Relaxed structures from a DFT study of an adlayer of atomic Ru on Ru/Si-terminated CsCl-type RuSi(110)

They can include metastable forms and reference structures, such as a clean host or a free molecule. Learned potentials proposed many of the starting structures, and made any amorphous part.

A slab (Ru40Si32), relaxed in rev-vdW-DF2 with the first 32 atoms held:
72
Lattice="10.1525 0 0 -3.3842 9.5719 0 0 0 22.5" pbc="T T F"
Ru 0.846 1.196 6
Si 3.384 1.196 6
Ru 5.922 1.196 6
Si 8.46 1.196 6
Si 0 3.59 6
Ru 2.538 3.59 6
Si 5.076 3.59 6
Ru 7.614 3.59 6
Ru -0.846 5.982 6
Si 1.692 5.982 6
Ru 4.23 5.982 6
Si 6.768 5.982 6
Si -1.692 8.375 6
Ru 0.846 8.375 6
Si 3.384 8.375 6
Ru 5.922 8.375 6
Si 0 0 8.072
Ru 2.538 0 8.072
Si 5.076 0 8.072
Ru 7.614 0 8.072
Ru -0.846 2.393 8.072
Si 1.692 2.393 8.072
Ru 4.23 2.393 8.072
Si 6.768 2.393 8.072
Si -1.692 4.786 8.072
Ru 0.846 4.786 8.072
Si 3.384 4.786 8.072
Ru 5.922 4.786 8.072
Ru -2.538 7.179 8.072
Si 0 7.179 8.072
Ru 2.538 7.179 8.072
Si 5.076 7.179 8.072
Ru 0.826 1.19 10.114
Ru 5.895 1.198 10.089
Si -0.021 3.535 10.123
Ru 7.622 3.577 10.106
Ru -0.856 5.993 10.073
Si 1.742 6.003 10.129
Ru 4.246 5.969 10.092
Si 6.79 6.021 10.137
Ru 0.848 8.363 10.12
Ru 5.913 8.384 10.097
Si 3.39 1.172 10.174
Si 8.429 1.183 10.156
Ru 2.549 3.555 10.155
Si 5.098 3.579 10.158
Si -1.685 8.396 10.206
Si 3.394 8.396 10.161
Ru 0.742 4.818 12.037
Ru 7.586 0.03 12.118
Ru 5.934 4.795 12.116
Ru 2.575 7.165 12.128
Ru 7.584 7.219 12.133
Ru 2.555 0.079 12.162
Ru 4.301 2.398 12.2
Ru 9.292 2.384 12.18
Si 8.402 4.862 12.194
Si 5.099 7.27 12.236
Si 0.014 0.05 12.271
Si 1.657 2.382 12.331
Si 3.414 4.734 12.257
Si -0.064 7.277 12.252
Si 6.75 2.369 12.422
Si 1.703 9.534 12.468
Ru 7.79 3.676 14.125
Ru 2.049 5.431 14.125
Ru -0.599 5.8 14.07
Ru 4.472 5.965 14.101
Ru 0.371 3.48 14.213
Ru 1.081 7.903 14.167
Ru 2.888 3.007 14.389
Ru 5.2 3.653 14.353

A slab (Ru42Si32), relaxed in rev-vdW-DF2 with the first 32 atoms held:
74
Lattice="10.1525 0 0 -3.3842 9.5719 0 0 0 22.5" pbc="T T F"
Ru 0.846 1.196 6
Si 3.384 1.196 6
Ru 5.922 1.196 6
Si 8.46 1.196 6
Si 0 3.59 6
Ru 2.538 3.59 6
Si 5.076 3.59 6
Ru 7.614 3.59 6
Ru -0.846 5.982 6
Si 1.692 5.982 6
Ru 4.23 5.982 6
Si 6.768 5.982 6
Si -1.692 8.375 6
Ru 0.846 8.375 6
Si 3.384 8.375 6
Ru 5.922 8.375 6
Si 0 0 8.072
Ru 2.538 0 8.072
Si 5.076 0 8.072
Ru 7.614 0 8.072
Ru -0.846 2.393 8.072
Si 1.692 2.393 8.072
Ru 4.23 2.393 8.072
Si 6.768 2.393 8.072
Si -1.692 4.786 8.072
Ru 0.846 4.786 8.072
Si 3.384 4.786 8.072
Ru 5.922 4.786 8.072
Ru -2.538 7.179 8.072
Si 0 7.179 8.072
Ru 2.538 7.179 8.072
Si 5.076 7.179 8.072
Ru 0.845 1.202 10.097
Ru 5.921 1.19 10.099
Si -0.008 3.564 10.133
Ru 2.506 3.602 10.109
Si 5.053 3.561 10.117
Ru 7.597 3.609 10.139
Ru 4.239 5.938 10.067
Ru -0.84 5.978 10.142
Si 1.725 6.014 10.13
Ru 0.853 8.377 10.102
Ru 5.942 8.39 10.071
Si 3.349 1.195 10.185
Si 8.457 1.18 10.172
Si 6.751 6.035 10.156
Si -1.688 8.394 10.184
Si 3.455 8.356 10.21
Ru 2.519 0.002 12.143
Ru 7.657 0.008 12.143
Ru 4.252 2.444 12.117
Ru 2.539 7.136 12.13
Si -0.001 0.001 12.228
Si 5.091 0.002 12.204
Ru -0.781 2.423 12.155
Ru 0.861 4.76 12.179
Si 3.392 4.805 12.199
Ru 5.891 4.828 12.18
Si 8.452 4.791 12.248
Si 0.037 7.231 12.248
Ru 7.527 7.169 12.18
Si 6.74 2.334 12.272
Si 1.635 2.267 12.372
Si 5.237 7.496 12.894
Ru 5.728 1.225 14.114
Ru 2.621 3.515 14.097
Ru 7.75 3.454 14.121
Ru -0.973 6.123 14.113
Ru 0.998 8.346 14.097
Ru 4.072 5.96 14.192
Ru 5.183 3.681 14.359
Ru 0.072 3.829 14.399
Ru 6.695 5.765 14.387
Ru 1.576 5.9 14.367

A slab (Ru42Si32), relaxed in rev-vdW-DF2 with the first 32 atoms held:
74
Lattice="10.1525 0 0 -3.3842 9.5719 0 0 0 22.5" pbc="T T F"
Ru 0.846 1.196 6
Si 3.384 1.196 6
Ru 5.922 1.196 6
Si 8.46 1.196 6
Si 0 3.59 6
Ru 2.538 3.59 6
Si 5.076 3.59 6
Ru 7.614 3.59 6
Ru -0.846 5.982 6
Si 1.692 5.982 6
Ru 4.23 5.982 6
Si 6.768 5.982 6
Si -1.692 8.375 6
Ru 0.846 8.375 6
Si 3.384 8.375 6
Ru 5.922 8.375 6
Si 0 0 8.072
Ru 2.538 0 8.072
Si 5.076 0 8.072
Ru 7.614 0 8.072
Ru -0.846 2.393 8.072
Si 1.692 2.393 8.072
Ru 4.23 2.393 8.072
Si 6.768 2.393 8.072
Si -1.692 4.786 8.072
Ru 0.846 4.786 8.072
Si 3.384 4.786 8.072
Ru 5.922 4.786 8.072
Ru -2.538 7.179 8.072
Si 0 7.179 8.072
Ru 2.538 7.179 8.072
Si 5.076 7.179 8.072
Ru 0.822 1.175 10.071
Ru 5.893 1.19 10.113
Ru 2.55 3.629 10.053
Si 5.094 3.577 10.087
Ru 7.631 3.575 10.131
Ru -0.837 5.973 10.132
Si 1.727 6.018 10.148
Ru 4.247 5.989 10.114
Si -1.703 8.38 10.14
Ru 0.843 8.382 10.124
Ru 5.926 8.372 10.088
Si 3.314 1.185 10.175
Si 8.442 1.188 10.171
Si 0.035 3.52 10.176
Si 6.753 5.993 10.169
Si 3.411 8.386 10.171
Ru 7.625 0.008 12.124
Ru 4.179 2.445 12.086
Si 0.004 0.011 12.197
Ru 2.482 0 12.156
Ru -0.775 2.396 12.22
Ru 0.884 4.743 12.174
Si -1.674 4.808 12.192
Si 3.369 4.783 12.164
Ru 5.91 4.758 12.154
Si 0.007 7.175 12.17
Ru 2.549 7.179 12.166
Ru 7.525 7.169 12.155
Si 5.137 0.007 12.367
Si 6.727 2.321 12.38
Si 5.077 7.233 12.435
Si 1.467 1.968 13.091
Ru 7.73 3.69 14.135
Ru -0.957 6.157 14.105
Ru 3.969 1.092 14.247
Ru 2.747 3.552 14.155
Ru 4.224 5.808 14.159
Ru 0.784 8.172 14.164
Ru 5.245 3.105 14.335
Ru 6.71 5.922 14.339
Ru 0.099 3.812 14.394
Ru 1.659 5.822 14.412

A slab (Ru42Si32), relaxed in rev-vdW-DF2 with the first 32 atoms held:
74
Lattice="10.1525 0 0 -3.3842 9.5719 0 0 0 22.5" pbc="T T F"
Ru 0.846 1.196 6
Si 3.384 1.196 6
Ru 5.922 1.196 6
Si 8.46 1.196 6
Si 0 3.59 6
Ru 2.538 3.59 6
Si 5.076 3.59 6
Ru 7.614 3.59 6
Ru -0.846 5.982 6
Si 1.692 5.982 6
Ru 4.23 5.982 6
Si 6.768 5.982 6
Si -1.692 8.375 6
Ru 0.846 8.375 6
Si 3.384 8.375 6
Ru 5.922 8.375 6
Si 0 0 8.072
Ru 2.538 0 8.072
Si 5.076 0 8.072
Ru 7.614 0 8.072
Ru -0.846 2.393 8.072
Si 1.692 2.393 8.072
Ru 4.23 2.393 8.072
Si 6.768 2.393 8.072
Si -1.692 4.786 8.072
Ru 0.846 4.786 8.072
Si 3.384 4.786 8.072
Ru 5.922 4.786 8.072
Ru -2.538 7.179 8.072
Si 0 7.179 8.072
Ru 2.538 7.179 8.072
Si 5.076 7.179 8.072
Ru 0.873 1.2 10.067
Si 8.449 1.196 10.091
Si 0.002 3.637 10.123
Ru 2.527 3.61 10.117
Ru 7.623 3.606 10.133
Ru -0.839 5.989 10.111
Ru 4.218 5.995 10.12
Ru 0.864 8.378 10.108
Si 3.367 8.354 10.135
Ru 5.946 8.39 10.066
Si 3.366 1.166 10.171
Ru 5.918 1.206 10.151
Si 5.042 3.595 10.155
Si 1.675 5.997 10.164
Si 6.759 6.017 10.177
Si -1.702 8.363 10.194
Ru -0.739 2.333 12.04
Ru 5.896 4.752 12.123
Ru -0.829 9.501 12.146
Ru 4.308 9.494 12.075
Si 1.727 2.248 12.219
Ru 4.187 2.396 12.161
Si 6.713 2.391 12.242
Ru 0.811 4.766 12.183
Ru 7.615 7.135 12.168
Ru 2.529 7.214 12.172
Si 5.024 0.056 12.311
Si 3.291 4.837 12.26
Si 8.4 4.775 12.327
Si 0.005 7.126 12.257
Si -3.338 9.47 12.34
Si 5.138 7.067 12.574
Ru 0.502 1.417 14.128
Ru 8.001 1.605 14.083
Ru 2.211 3.523 14.104
Ru -0.632 3.723 14.204
Ru 5.548 8.719 14.23
Ru 2.989 9.171 14.268
Ru 5.402 1.902 14.356
Ru 6.948 3.906 14.375
Ru 4.519 4.553 14.358
Ru 3.648 6.727 14.417

A slab (Ru42Si32), relaxed in rev-vdW-DF2 with the first 32 atoms held:
74
Lattice="10.1525 0 0 -3.3842 9.5719 0 0 0 22.5" pbc="T T F"
Ru 0.846 1.196 6
Si 3.384 1.196 6
Ru 5.922 1.196 6
Si 8.46 1.196 6
Si 0 3.59 6
Ru 2.538 3.59 6
Si 5.076 3.59 6
Ru 7.614 3.59 6
Ru -0.846 5.982 6
Si 1.692 5.982 6
Ru 4.23 5.982 6
Si 6.768 5.982 6
Si -1.692 8.375 6
Ru 0.846 8.375 6
Si 3.384 8.375 6
Ru 5.922 8.375 6
Si 0 0 8.072
Ru 2.538 0 8.072
Si 5.076 0 8.072
Ru 7.614 0 8.072
Ru -0.846 2.393 8.072
Si 1.692 2.393 8.072
Ru 4.23 2.393 8.072
Si 6.768 2.393 8.072
Si -1.692 4.786 8.072
Ru 0.846 4.786 8.072
Si 3.384 4.786 8.072
Ru 5.922 4.786 8.072
Ru -2.538 7.179 8.072
Si 0 7.179 8.072
Ru 2.538 7.179 8.072
Si 5.076 7.179 8.072
Ru 2.565 3.613 10.039
Ru 0.829 1.172 10.08
Ru 5.907 1.187 10.101
Si 0.008 3.525 10.148
Si 5.061 3.59 10.095
Ru 7.615 3.589 10.094
Ru 4.234 5.996 10.107
Si -1.698 8.386 10.146
Ru 0.818 8.397 10.149
Ru 5.93 8.363 10.092
Si 8.45 1.164 10.171
Ru -0.833 5.965 10.179
Si 1.716 6.009 10.161
Si 6.758 5.987 10.164
Si 3.407 8.382 10.158
Si 3.324 1.227 10.255
Si 6.765 2.406 12.118
Ru 0.963 4.628 12.115
Ru 5.929 4.809 12.122
Ru 4.238 9.527 12.137
Ru 2.459 0.049 12.233
Si 10.121 0.016 12.199
Ru -0.846 2.395 12.168
Ru 4.246 2.41 12.152
Si 3.423 4.708 12.193
Si 0.03 7.129 12.239
Ru 2.544 7.168 12.162
Ru 7.563 7.192 12.162
Si 1.737 9.534 12.315
Si -1.614 4.855 12.367
Si 5.097 7.23 12.41
Si 1.355 2.069 13.024
Ru 5.934 1.432 14.064
Ru 7.404 3.609 14.08
Ru 4.072 5.911 14.129
Ru 2.554 3.636 14.197
Ru 0.664 8.426 14.158
Ru 3.525 1.242 14.341
Ru -0.173 4.023 14.289
Ru 1.463 5.963 14.282
Ru 6.608 5.968 14.321
Ru -1.112 6.411 14.276

A slab (Ru44Si32), relaxed in rev-vdW-DF2 with the first 32 atoms held:
76
Lattice="10.1525 0 0 -3.3842 9.5719 0 0 0 22.5" pbc="T T F"
Ru 0.846 1.196 6
Si 3.384 1.196 6
Ru 5.922 1.196 6
Si 8.46 1.196 6
Si 0 3.59 6
Ru 2.538 3.59 6
Si 5.076 3.59 6
Ru 7.614 3.59 6
Ru -0.846 5.982 6
Si 1.692 5.982 6
Ru 4.23 5.982 6
Si 6.768 5.982 6
Si -1.692 8.375 6
Ru 0.846 8.375 6
Si 3.384 8.375 6
Ru 5.922 8.375 6
Si 0 0 8.072
Ru 2.538 0 8.072
Si 5.076 0 8.072
Ru 7.614 0 8.072
Ru -0.846 2.393 8.072
Si 1.692 2.393 8.072
Ru 4.23 2.393 8.072
Si 6.768 2.393 8.072
Si -1.692 4.786 8.072
Ru 0.846 4.786 8.072
Si 3.384 4.786 8.072
Ru 5.922 4.786 8.072
Ru -2.538 7.179 8.072
Si 0 7.179 8.072
Ru 2.538 7.179 8.072
Si 5.076 7.179 8.072
Ru 0.836 1.182 10.065
Ru 5.916 1.189 10.137
Ru 2.553 3.612 10.078
Si 5.077 3.589 10.091
Ru 7.618 3.597 10.137
Ru -0.851 5.973 10.137
Si 1.691 5.982 10.091
Ru 4.214 5.96 10.077
Ru 0.852 8.382 10.137
Ru 5.932 8.39 10.064
Si 3.328 1.217 10.183
Si 8.47 1.191 10.169
Si 0.039 3.544 10.183
Si 6.729 6.029 10.182
Si -1.702 8.382 10.169
Si 3.441 8.356 10.181
Si 0 0 12.139
Ru 2.511 0.093 12.18
Ru -0.75 2.399 12.18
Ru 4.225 2.426 12.186
Si 6.76 2.401 12.168
Ru 0.879 4.793 12.187
Si 3.382 4.784 12.178
Ru 5.887 4.783 12.184
Ru 2.547 7.144 12.183
Si 0.01 7.175 12.168
Ru 7.519 7.175 12.179
Ru 4.258 9.481 12.179
Si 8.458 4.785 12.306
Si 1.691 9.569 12.307
Si 1.421 2.011 13.124
Si 5.347 7.562 13.123
Ru 6.192 1.157 14.14
Ru 7.744 3.345 14.145
Ru -0.973 6.223 14.14
Ru 0.571 8.415 14.146
Ru 2.605 3.685 14.192
Ru 4.163 5.887 14.189
Ru 3.657 1.286 14.396
Ru 5.146 3.545 14.413
Ru -0.005 3.877 14.398
Ru 6.775 5.693 14.396
Ru 1.629 6.034 14.414
Ru 3.109 8.286 14.395

A slab (Ru44Si32), relaxed in rev-vdW-DF2 with the first 32 atoms held:
76
Lattice="10.1525 0 0 -3.3842 9.5719 0 0 0 22.5" pbc="T T F"
Ru 0.846 1.196 6
Si 3.384 1.196 6
Ru 5.922 1.196 6
Si 8.46 1.196 6
Si 0 3.59 6
Ru 2.538 3.59 6
Si 5.076 3.59 6
Ru 7.614 3.59 6
Ru -0.846 5.982 6
Si 1.692 5.982 6
Ru 4.23 5.982 6
Si 6.768 5.982 6
Si -1.692 8.375 6
Ru 0.846 8.375 6
Si 3.384 8.375 6
Ru 5.922 8.375 6
Si 0 0 8.072
Ru 2.538 0 8.072
Si 5.076 0 8.072
Ru 7.614 0 8.072
Ru -0.846 2.393 8.072
Si 1.692 2.393 8.072
Ru 4.23 2.393 8.072
Si 6.768 2.393 8.072
Si -1.692 4.786 8.072
Ru 0.846 4.786 8.072
Si 3.384 4.786 8.072
Ru 5.922 4.786 8.072
Ru -2.538 7.179 8.072
Si 0 7.179 8.072
Ru 2.538 7.179 8.072
Si 5.076 7.179 8.072
Ru 0.835 1.179 10.073
Ru 5.912 1.176 10.073
Si 8.459 1.199 10.13
Ru 2.568 3.601 10.066
Si 5.058 3.602 10.088
Ru 7.631 3.606 10.072
Ru 4.229 5.95 10.066
Ru 5.935 8.393 10.074
Si 3.314 1.237 10.159
Si 0.032 3.54 10.17
Ru -0.845 5.994 10.198
Si 1.696 5.98 10.165
Si 6.705 6.036 10.161
Si -1.72 8.395 10.175
Ru 0.834 8.371 10.199
Si 3.442 8.361 10.172
Ru 4.326 2.349 12.117
Ru -0.84 2.385 12.14
Ru 5.996 4.706 12.115
Ru 4.241 9.571 12.14
Si 10.099 0.036 12.179
Ru 2.484 0.121 12.219
Si 6.811 2.36 12.155
Ru 0.946 4.668 12.155
Si -1.687 4.829 12.231
Ru 2.682 7.126 12.155
Ru 7.486 7.189 12.218
Si 1.654 9.554 12.23
Si 3.397 4.782 12.348
Si -0.169 7.298 12.301
Si 1.315 2.291 13.113
Si 5.045 7.587 13.142
Ru 1.1 6.4 14.142
Ru 5.851 1.481 14.167
Ru 7.324 3.557 14.165
Ru 3.294 1.597 14.336
Ru 4.665 3.882 14.264
Ru -0.534 4.402 14.274
Ru 6.358 5.933 14.332
Ru 2.435 8.608 14.275
Ru 2.1 4.048 14.493
Ru 3.649 6.239 14.494
Ru -1.495 6.68 14.522
Ru -0.035 8.749 14.518

A slab (Ru44Si32), relaxed in rev-vdW-DF2 with the first 32 atoms held:
76
Lattice="10.1525 0 0 -3.3842 9.5719 0 0 0 22.5" pbc="T T F"
Ru 0.846 1.196 6
Si 3.384 1.196 6
Ru 5.922 1.196 6
Si 8.46 1.196 6
Si 0 3.59 6
Ru 2.538 3.59 6
Si 5.076 3.59 6
Ru 7.614 3.59 6
Ru -0.846 5.982 6
Si 1.692 5.982 6
Ru 4.23 5.982 6
Si 6.768 5.982 6
Si -1.692 8.375 6
Ru 0.846 8.375 6
Si 3.384 8.375 6
Ru 5.922 8.375 6
Si 0 0 8.072
Ru 2.538 0 8.072
Si 5.076 0 8.072
Ru 7.614 0 8.072
Ru -0.846 2.393 8.072
Si 1.692 2.393 8.072
Ru 4.23 2.393 8.072
Si 6.768 2.393 8.072
Si -1.692 4.786 8.072
Ru 0.846 4.786 8.072
Si 3.384 4.786 8.072
Ru 5.922 4.786 8.072
Ru -2.538 7.179 8.072
Si 0 7.179 8.072
Ru 2.538 7.179 8.072
Si 5.076 7.179 8.072
Ru 0.826 1.21 10.085
Ru 5.922 1.182 10.114
Si 5.064 3.549 10.133
Ru 2.524 3.603 10.12
Ru -0.826 5.965 10.106
Si 1.698 5.987 10.084
Ru 4.218 5.994 10.1
Si 6.811 5.998 10.118
Ru 0.854 8.372 10.109
Ru 5.924 8.377 10.104
Si 3.351 1.196 10.177
Si 8.485 1.193 10.162
Si 0 3.571 10.166
Ru 7.627 3.562 10.154
Si -1.698 8.41 10.168
Si 3.415 8.415 10.157
Ru 2.492 0.023 12.128
Ru 4.243 2.411 12.135
Ru 5.882 4.832 12.086
Ru 2.497 7.178 12.148
Ru 7.596 7.151 12.117
Ru 7.644 0.011 12.155
Ru -0.752 2.412 12.205
Ru 0.857 4.831 12.177
Si 3.349 4.774 12.186
Si -0.085 7.203 12.177
Si 5.063 7.211 12.197
Si 5.05 0.073 12.255
Si 6.787 2.373 12.337
Si 8.382 4.694 12.407
Si 6.773 9.538 12.37
Si 1.694 2.329 12.499
Ru 4.357 5.855 14.11
Ru -0.802 6.066 14.145
Ru 0.776 8.355 14.052
Ru 6.011 1.011 14.201
Ru 2.809 3.625 14.195
Ru 5.897 8.132 14.186
Ru 5.487 3.553 14.294
Ru 6.898 5.649 14.32
Ru 7.986 3.181 14.386
Ru 0.19 3.767 14.387
Ru 1.824 6.046 14.374
Ru 3.333 8.19 14.364

A slab (Ru46Si32), relaxed in rev-vdW-DF2 with the first 32 atoms held:
78
Lattice="10.1525 0 0 -3.3842 9.5719 0 0 0 22.5" pbc="T T F"
Ru 0.846 1.196 6
Si 3.384 1.196 6
Ru 5.922 1.196 6
Si 8.46 1.196 6
Si 0 3.59 6
Ru 2.538 3.59 6
Si 5.076 3.59 6
Ru 7.614 3.59 6
Ru -0.846 5.982 6
Si 1.692 5.982 6
Ru 4.23 5.982 6
Si 6.768 5.982 6
Si -1.692 8.375 6
Ru 0.846 8.375 6
Si 3.384 8.375 6
Ru 5.922 8.375 6
Si 0 0 8.072
Ru 2.538 0 8.072
Si 5.076 0 8.072
Ru 7.614 0 8.072
Ru -0.846 2.393 8.072
Si 1.692 2.393 8.072
Ru 4.23 2.393 8.072
Si 6.768 2.393 8.072
Si -1.692 4.786 8.072
Ru 0.846 4.786 8.072
Si 3.384 4.786 8.072
Ru 5.922 4.786 8.072
Ru -2.538 7.179 8.072
Si 0 7.179 8.072
Ru 2.538 7.179 8.072
Si 5.076 7.179 8.072
Ru 0.841 1.202 10.119
Si 3.389 1.203 10.116
Ru 5.943 1.182 10.121
Si 8.476 1.218 10.119
Si -0.007 3.58 10.124
Ru 2.518 3.603 10.12
Ru 7.622 3.586 10.118
Ru -0.826 5.968 10.121
Si 1.707 6.003 10.119
Ru 4.225 5.988 10.118
Si 6.773 5.989 10.116
Ru 0.853 8.372 10.118
Si 3.377 8.366 10.124
Ru 5.903 8.389 10.12
Si 5.081 3.595 10.182
Si -1.688 8.381 10.182
Ru 2.542 0.003 12.14
Ru 4.23 2.393 12.123
Ru 5.926 4.789 12.14
Ru -2.538 7.179 12.123
Ru 7.623 0.006 12.169
Si 1.704 2.347 12.245
Ru -0.846 2.394 12.183
Ru 0.855 4.792 12.169
Si 8.417 4.782 12.245
Si 5.087 7.133 12.245
Ru 2.538 7.179 12.183
Si 1.648 9.568 12.245
Si 6.754 2.38 12.316
Si 3.381 4.769 12.313
Si -0.014 7.166 12.315
Si 6.765 9.556 12.313
Ru 0.854 1.208 14.188
Ru 5.729 1.208 14.188
Ru 2.608 3.415 14.183
Ru 7.62 3.602 14.187
Ru -1.04 5.994 14.188
Ru 4.238 5.993 14.188
Ru 5.992 8.201 14.183
Ru 0.851 8.388 14.187
Ru 8.391 1.102 14.364
Ru 5.101 3.625 14.356
Ru 0.121 3.765 14.411
Ru 1.622 5.888 14.364
Ru -1.668 8.411 14.357
Ru 3.504 8.551 14.411

A slab (Ru46Si32), relaxed in rev-vdW-DF2 with the first 32 atoms held:
78
Lattice="10.1525 0 0 -3.3842 9.5719 0 0 0 22.5" pbc="T T F"
Ru 0.846 1.196 6
Si 3.384 1.196 6
Ru 5.922 1.196 6
Si 8.46 1.196 6
Si 0 3.59 6
Ru 2.538 3.59 6
Si 5.076 3.59 6
Ru 7.614 3.59 6
Ru -0.846 5.982 6
Si 1.692 5.982 6
Ru 4.23 5.982 6
Si 6.768 5.982 6
Si -1.692 8.375 6
Ru 0.846 8.375 6
Si 3.384 8.375 6
Ru 5.922 8.375 6
Si 0 0 8.072
Ru 2.538 0 8.072
Si 5.076 0 8.072
Ru 7.614 0 8.072
Ru -0.846 2.393 8.072
Si 1.692 2.393 8.072
Ru 4.23 2.393 8.072
Si 6.768 2.393 8.072
Si -1.692 4.786 8.072
Ru 0.846 4.786 8.072
Si 3.384 4.786 8.072
Ru 5.922 4.786 8.072
Ru -2.538 7.179 8.072
Si 0 7.179 8.072
Ru 2.538 7.179 8.072
Si 5.076 7.179 8.072
Si 3.413 1.201 10.104
Ru 5.933 1.201 10.138
Ru 2.525 3.594 10.138
Ru 7.634 3.569 10.147
Ru -0.877 5.967 10.083
Si 1.681 6.006 10.095
Ru 4.208 5.994 10.117
Si -1.717 8.342 10.128
Ru 0.844 8.356 10.072
Si 3.345 8.394 10.108
Ru 5.918 8.376 10.093
Ru 0.865 1.188 10.159
Si 8.484 1.211 10.162
Si -0.015 3.56 10.158
Si 5.088 3.602 10.161
Si 6.76 5.96 10.193
Ru 4.209 2.389 12.149
Ru 0.798 4.907 12.091
Si 5.152 7.154 12.142
Ru -0.744 9.515 12.113
Ru 4.263 9.514 12.136
Ru -0.817 2.369 12.242
Si 3.345 4.845 12.216
Ru 5.879 4.76 12.162
Ru -2.502 7.226 12.163
Ru 2.539 7.196 12.172
Si 1.721 2.416 12.26
Si 8.397 4.855 12.253
Si 0.013 7.204 12.273
Si 0.115 0.093 12.373
Si 6.749 2.43 12.382
Si 5.21 0.19 12.548
Ru -0.697 5.902 14.147
Ru 5.828 8.348 14.115
Ru 2.874 1.34 14.244
Ru 0.893 3.477 14.247
Ru 7.805 3.615 14.158
Ru 4.333 6.251 14.18
Ru 0.69 8.457 14.218
Ru 3.533 3.815 14.318
Ru 1.821 5.82 14.293
Ru -1.791 8.718 14.326
Ru 7.895 1.102 14.381
Ru 5.444 1.804 14.407
Ru 3.228 8.58 14.388
Ru 0.16 1.199 14.654

A slab (Ru46Si32), relaxed in rev-vdW-DF2 with the first 32 atoms held:
78
Lattice="10.1525 0 0 -3.3842 9.5719 0 0 0 22.5" pbc="T T F"
Ru 0.846 1.196 6
Si 3.384 1.196 6
Ru 5.922 1.196 6
Si 8.46 1.196 6
Si 0 3.59 6
Ru 2.538 3.59 6
Si 5.076 3.59 6
Ru 7.614 3.59 6
Ru -0.846 5.982 6
Si 1.692 5.982 6
Ru 4.23 5.982 6
Si 6.768 5.982 6
Si -1.692 8.375 6
Ru 0.846 8.375 6
Si 3.384 8.375 6
Ru 5.922 8.375 6
Si 0 0 8.072
Ru 2.538 0 8.072
Si 5.076 0 8.072
Ru 7.614 0 8.072
Ru -0.846 2.393 8.072
Si 1.692 2.393 8.072
Ru 4.23 2.393 8.072
Si 6.768 2.393 8.072
Si -1.692 4.786 8.072
Ru 0.846 4.786 8.072
Si 3.384 4.786 8.072
Ru 5.922 4.786 8.072
Ru -2.538 7.179 8.072
Si 0 7.179 8.072
Ru 2.538 7.179 8.072
Si 5.076 7.179 8.072
Ru 0.859 1.196 10.145
Ru 5.933 1.185 10.119
Si 8.466 1.18 10.083
Ru 2.539 3.598 10.096
Ru 7.595 3.598 10.104
Ru -0.832 5.982 10.145
Ru 4.241 5.971 10.119
Si 6.774 5.966 10.082
Ru 0.847 8.383 10.096
Ru 5.903 8.384 10.104
Si 3.384 1.192 10.157
Si 0.035 3.604 10.154
Si 5.056 3.57 10.163
Si 1.692 5.977 10.158
Si -1.657 8.389 10.155
Si 3.363 8.356 10.162
Ru 4.218 2.412 12.139
Ru 9.217 2.376 12.099
Ru 2.526 7.197 12.139
Ru 7.525 7.162 12.099
Ru 7.619 0.019 12.19
Si 6.708 2.395 12.189
Ru 0.856 4.739 12.167
Ru 5.929 4.805 12.189
Si 5.017 7.181 12.188
Ru -0.836 9.525 12.167
Si 0.02 0.047 12.32
Si 5.039 0.027 12.271
Si -1.672 4.833 12.321
Si 3.348 4.813 12.272
Si 1.686 2.265 12.399
Si -0.005 7.05 12.4
Ru 5.901 1.284 14.147
Ru 7.677 3.416 14.128
Ru 4.211 6.07 14.147
Ru 5.986 8.202 14.127
Ru 2.698 3.556 14.172
Ru 1.008 8.342 14.173
Ru 8.688 1.131 14.347
Ru 0.187 3.108 14.316
Ru 6.997 5.918 14.348
Ru -1.504 7.896 14.315
Ru 1.1 0.711 14.366
Ru -0.591 5.497 14.366
Ru 5.186 3.751 14.453
Ru 3.499 8.542 14.457

A slab (Ru46Si32), relaxed in rev-vdW-DF2 with the first 32 atoms held:
78
Lattice="10.1525 0 0 -3.3842 9.5719 0 0 0 22.5" pbc="T T F"
Ru 0.846 1.196 6
Si 3.384 1.196 6
Ru 5.922 1.196 6
Si 8.46 1.196 6
Si 0 3.59 6
Ru 2.538 3.59 6
Si 5.076 3.59 6
Ru 7.614 3.59 6
Ru -0.846 5.982 6
Si 1.692 5.982 6
Ru 4.23 5.982 6
Si 6.768 5.982 6
Si -1.692 8.375 6
Ru 0.846 8.375 6
Si 3.384 8.375 6
Ru 5.922 8.375 6
Si 0 0 8.072
Ru 2.538 0 8.072
Si 5.076 0 8.072
Ru 7.614 0 8.072
Ru -0.846 2.393 8.072
Si 1.692 2.393 8.072
Ru 4.23 2.393 8.072
Si 6.768 2.393 8.072
Si -1.692 4.786 8.072
Ru 0.846 4.786 8.072
Si 3.384 4.786 8.072
Ru 5.922 4.786 8.072
Ru -2.538 7.179 8.072
Si 0 7.179 8.072
Ru 2.538 7.179 8.072
Si 5.076 7.179 8.072
Ru 0.835 1.195 10.074
Si 3.356 1.188 10.13
Ru 5.914 1.203 10.102
Si 8.438 1.19 10.112
Si 0.009 3.606 10.123
Ru 2.535 3.592 10.146
Si 5.076 3.62 10.13
Ru 7.634 3.58 10.149
Ru -0.828 5.97 10.103
Si 1.68 5.969 10.123
Ru 4.228 5.994 10.074
Ru 0.862 8.36 10.149
Si 3.384 8.4 10.112
Ru 5.908 8.386 10.114
Si 6.775 5.995 10.169
Si -1.701 8.366 10.169
Ru 2.535 0.043 12.117
Ru -0.762 2.321 12.121
Ru 4.268 2.368 12.141
Ru 5.882 4.777 12.117
Ru 2.635 7.127 12.121
Ru -2.517 7.165 12.12
Ru 7.603 0.01 12.162
Ru 0.838 4.793 12.18
Si 6.839 2.448 12.311
Si 8.373 4.747 12.349
Si 5.177 7.182 12.259
Si 1.664 9.489 12.312
Si 6.8 9.478 12.259
Si 1.755 2.467 12.391
Si 3.337 4.704 12.39
Si 0.009 7.276 12.35
Ru 5.8 1.285 14.149
Ru 0.752 1.148 14.153
Ru -0.942 6.051 14.162
Ru 4.242 6.09 14.153
Ru 5.756 8.493 14.167
Ru 8.375 1.446 14.326
Ru -0.425 3.549 14.315
Ru 7.146 3.776 14.337
Ru 1.589 6.4 14.315
Ru 3.12 8.377 14.326
Ru 0.514 8.757 14.338
Ru 3.231 1.603 14.391
Ru 4.645 3.602 14.389
Ru 2.044 3.94 14.489
